Relaxed structures from a DFT study of the Σ51 (117)[1-10] symmetric tilt grain boundary in fcc Ir

They can include metastable forms and reference structures, such as a clean host or a free molecule. Learned potentials proposed many of the starting structures, and made any amorphous part.

One form of the boundary (Ir44), relaxed in r2SCAN:
{"group": "Cmc2_1", "cell": {"a": 2.719, "b": 19.416, "c": 24.34}, "sites": [["Ir", "4a", 0, 0.0036, 0.4691], ["Ir", "4a", 0, 0.0449, 0.6222], ["Ir", "4a", 0, 0.0566, 0.293], ["Ir", "4a", 0, 0.0958, 0.1439], ["Ir", "4a", 0, 0.1349, 0.989], ["Ir", "4a", 0, 0.142, 0.4428], ["Ir", "4a", 0, 0.1682, 0.8371], ["Ir", "4a", 0, 0.1792, 0.6017], ["Ir", "4a", 0, 0.2328, 0.1639], ["Ir", "4a", 0, 0.2587, 0.267], ["Ir", "4a", 0, 0.2725, 0.0111], ["Ir", "4a", 0, 0.2765, 0.4225], ["Ir", "4a", 0, 0.3107, 0.8492], ["Ir", "4a", 0, 0.3165, 0.5769], ["Ir", "4a", 0, 0.353, 0.7322], ["Ir", "4a", 0, 0.3679, 0.1943], ["Ir", "4a", 0, 0.4072, 0.0336], ["Ir", "4a", 0, 0.4187, 0.4033], ["Ir", "4a", 0, 0.4334, 0.2926], ["Ir", "4a", 0, 0.4478, 0.8832], ["Ir", "4a", 0, 0.4547, 0.557], ["Ir", "4a", 0, 0.4935, 0.7056]]}

One form of the boundary (Ir88), relaxed in r2SCAN:
88
Lattice="5.4376 0 0 1.3594 9.7081 0 0 0 24.3638" pbc="T T T"
Ir 1.36 1.345 0.539
Ir 4.077 1.343 0.539
Ir 1.359 3.978 1.03
Ir 4.079 3.979 1.033
Ir 1.361 6.668 1.594
Ir 4.077 6.675 1.608
Ir 1.36 9.328 2.105
Ir 4.078 9.324 2.121
Ir 2.721 2.261 2.715
Ir 5.437 2.272 2.701
Ir 2.723 4.907 3.171
Ir 5.434 4.91 3.167
Ir 2.712 7.662 3.749
Ir 5.443 7.662 3.747
Ir 1.359 0.515 4.298
Ir 4.08 0.523 4.299
Ir 1.361 3.302 4.888
Ir 4.077 3.315 4.898
Ir 1.359 5.934 5.138
Ir 4.078 5.969 5.152
Ir 1.361 8.529 6.009
Ir 2.72 1.52 6.339
Ir 5.438 1.52 6.332
Ir 4.08 8.529 6.662
Ir 4.078 5.934 7.534
Ir 1.359 5.969 7.519
Ir 1.359 3.315 7.773
Ir 4.08 3.302 7.784
Ir 1.362 0.523 8.373
Ir 4.078 0.515 8.373
Ir 2.724 7.662 8.925
Ir 5.431 7.662 8.923
Ir 2.715 4.91 9.504
Ir 5.442 4.907 9.501
Ir 2.718 2.272 9.971
Ir 5.439 2.261 9.957
Ir 1.359 9.324 10.551
Ir 4.078 9.328 10.566
Ir 1.358 6.675 11.064
Ir 4.079 6.668 11.077
Ir 1.361 3.979 11.638
Ir 4.078 3.978 11.642
Ir 1.359 1.343 12.133
Ir 4.079 1.345 12.132
Ir 2.72 8.365 12.721
Ir 5.437 8.363 12.721
Ir 2.718 5.73 13.215
Ir 5.438 5.73 13.212
Ir 2.72 3.033 13.79
Ir 5.436 3.04 13.776
Ir 2.719 0.384 14.303
Ir 5.437 0.38 14.287
Ir 1.36 7.436 14.883
Ir 4.076 7.447 14.897
Ir 1.363 4.798 15.349
Ir 4.074 4.801 15.352
Ir 1.354 2.046 15.929
Ir 4.085 2.046 15.931
Ir 2.717 9.185 16.481
Ir 5.438 9.193 16.48
Ir 2.72 6.393 17.08
Ir 5.436 6.406 17.07
Ir 2.719 3.739 17.334
Ir 5.438 3.774 17.32
Ir 5.436 1.179 18.191
Ir 1.359 8.188 18.514
Ir 4.078 8.188 18.521
Ir 2.717 1.179 18.844
Ir 5.438 3.739 19.701
Ir 2.719 3.774 19.716
Ir 2.717 6.406 19.966
Ir 5.438 6.393 19.955
Ir 2.719 9.193 20.555
Ir 5.435 9.185 20.555
Ir 1.366 2.046 21.105
Ir 4.073 2.046 21.107
Ir 1.355 4.801 21.683
Ir 4.082 4.798 21.686
Ir 1.358 7.447 22.139
Ir 4.079 7.436 22.153
Ir 2.719 0.38 22.748
Ir 5.438 0.384 22.733
Ir 5.439 3.033 23.246
Ir 2.718 3.04 23.259
Ir 2.719 5.73 23.823
Ir 5.436 5.73 23.82
Ir 2.718 8.363 24.314
Ir 5.438 8.365 24.314

One form of the boundary (Ir44), relaxed in r2SCAN:
{"group": "Cmc2_1", "cell": {"a": 2.719, "b": 19.416, "c": 24.154}, "sites": [["Ir", "4a", 0, 0.0019, 0.9694], ["Ir", "4a", 0, 0.0402, 0.6264], ["Ir", "4a", 0, 0.0662, 0.7872], ["Ir", "4a", 0, 0.0694, 0.2968], ["Ir", "4a", 0, 0.0978, 0.1454], ["Ir", "4a", 0, 0.137, 0.9877], ["Ir", "4a", 0, 0.1386, 0.4468], ["Ir", "4a", 0, 0.1734, 0.6044], ["Ir", "4a", 0, 0.1775, 0.8419], ["Ir", "4a", 0, 0.2361, 0.1628], ["Ir", "4a", 0, 0.2604, 0.2672], ["Ir", "4a", 0, 0.2714, 0.425], ["Ir", "4a", 0, 0.276, 0.0142], ["Ir", "4a", 0, 0.3147, 0.5771], ["Ir", "4a", 0, 0.3168, 0.8496], ["Ir", "4a", 0, 0.3482, 0.731], ["Ir", "4a", 0, 0.3711, 0.2001], ["Ir", "4a", 0, 0.4126, 0.0359], ["Ir", "4a", 0, 0.4191, 0.3944], ["Ir", "4a", 0, 0.4487, 0.8863], ["Ir", "4a", 0, 0.4514, 0.5582], ["Ir", "4a", 0, 0.4905, 0.7142]]}

One form of the boundary (Ir44), relaxed in r2SCAN:
{"group": "Cmcm", "cell": {"a": 2.719, "b": 19.416, "c": 24.268}, "sites": [["Ir", "4c", 0, 0.0568, 0.75], ["Ir", "4c", 0, 0.0807, 0.25], ["Ir", "8f", 0, 0.0198, 0.5773], ["Ir", "8f", 0, 0.1162, 0.1015], ["Ir", "8f", 0, 0.156, 0.5559], ["Ir", "8f", 0, 0.1936, 0.7013], ["Ir", "8f", 0, 0.2529, 0.1198], ["Ir", "8f", 0, 0.2954, 0.5321], ["Ir", "8f", 0, 0.3284, 0.6908], ["Ir", "8f", 0, 0.3944, 0.1444], ["Ir", "8f", 0, 0.4311, 0.5122], ["Ir", "8f", 0, 0.4747, 0.6681]]}

The cleaved cell (Ir44), relaxed in r2SCAN:
44
Lattice="2.7188 0 0 1.3594 9.7081 0 0 0 37.3401" pbc="T T F"
Ir 3.399 9.561 7.16
Ir 3.399 6.458 7.521
Ir 2.04 4.116 7.714
Ir 0.68 1.788 8.235
Ir 2.04 8.414 9.002
Ir 2.04 5.839 9.659
Ir 2.04 3.165 10.109
Ir 2.04 0.489 10.595
Ir 3.399 7.532 11.186
Ir 3.399 4.872 11.741
Ir 0.68 2.216 12.206
Ir 2.04 9.256 12.764
Ir 2.04 6.587 13.353
Ir 2.04 3.931 13.897
Ir 2.04 1.262 14.372
Ir 3.399 8.292 14.953
Ir 3.399 5.683 15.509
Ir 0.68 2.955 16.006
Ir 0.68 0.29 16.471
Ir 2.04 7.369 17.237
Ir 2.04 4.68 17.54
Ir 2.04 1.949 18.139
Ir 2.04 9.499 18.977
Ir 0.68 3.67 19.644
Ir 2.04 6.097 19.664
Ir 3.399 8.105 20.695
Ir 2.04 1.198 20.995
Ir 2.04 3.878 21.829
Ir 2.04 6.467 22.353
Ir 2.04 9.215 22.755
Ir 0.68 2.116 23.277
Ir 0.68 4.805 23.921
Ir 3.399 7.512 24.424
Ir 2.04 0.443 24.935
Ir 2.04 3.07 25.464
Ir 2.04 5.765 26.053
Ir 2.04 8.437 26.58
Ir 0.68 1.352 27.135
Ir 0.68 4.007 27.62
Ir 3.399 6.694 28.172
Ir 3.399 9.407 28.796
Ir 2.04 2.355 29.164
Ir 2.04 4.992 29.671
Ir 2.04 7.661 30.18

The cleaved cell (Ir44), relaxed in r2SCAN:
44
Lattice="2.7188 0 0 1.3594 9.7081 0 0 0 37.3401" pbc="T T F"
Ir 2.04 7.662 6.76
Ir 3.399 9.439 8.022
Ir 3.399 6.07 8.231
Ir 2.04 3.875 8.71
Ir 0.68 1.616 9.332
Ir 2.04 8.527 10.039
Ir 2.04 5.827 10.5
Ir 2.04 3.127 11.132
Ir 2.04 0.489 11.621
Ir 3.399 7.494 12.105
Ir 3.399 4.872 12.68
Ir 0.68 2.199 13.205
Ir 2.04 9.21 13.754
Ir 2.04 6.571 14.307
Ir 2.04 3.931 14.852
Ir 2.04 1.235 15.349
Ir 3.399 8.266 15.933
Ir 3.399 5.668 16.486
Ir 0.68 2.949 16.956
Ir 0.68 0.272 17.439
Ir 2.04 7.348 18.216
Ir 2.04 4.66 18.524
Ir 2.04 1.937 19.085
Ir 2.04 9.496 19.938
Ir 0.68 3.634 20.625
Ir 2.04 6.078 20.649
Ir 3.399 8.118 21.648
Ir 2.04 1.28 21.926
Ir 2.04 3.96 22.811
Ir 2.04 6.528 23.323
Ir 2.04 9.276 23.688
Ir 0.68 2.188 24.23
Ir 3.399 4.889 24.924
Ir 3.399 7.579 25.386
Ir 2.04 0.502 25.849
Ir 2.04 3.119 26.435
Ir 2.04 5.858 27.048
Ir 2.04 8.479 27.554
Ir 0.68 1.402 28.045
Ir 0.68 4.078 28.558
Ir 3.399 6.823 29.238
Ir 3.399 9.466 29.599
Ir 2.04 2.398 30.082
Ir 2.04 5.056 30.58
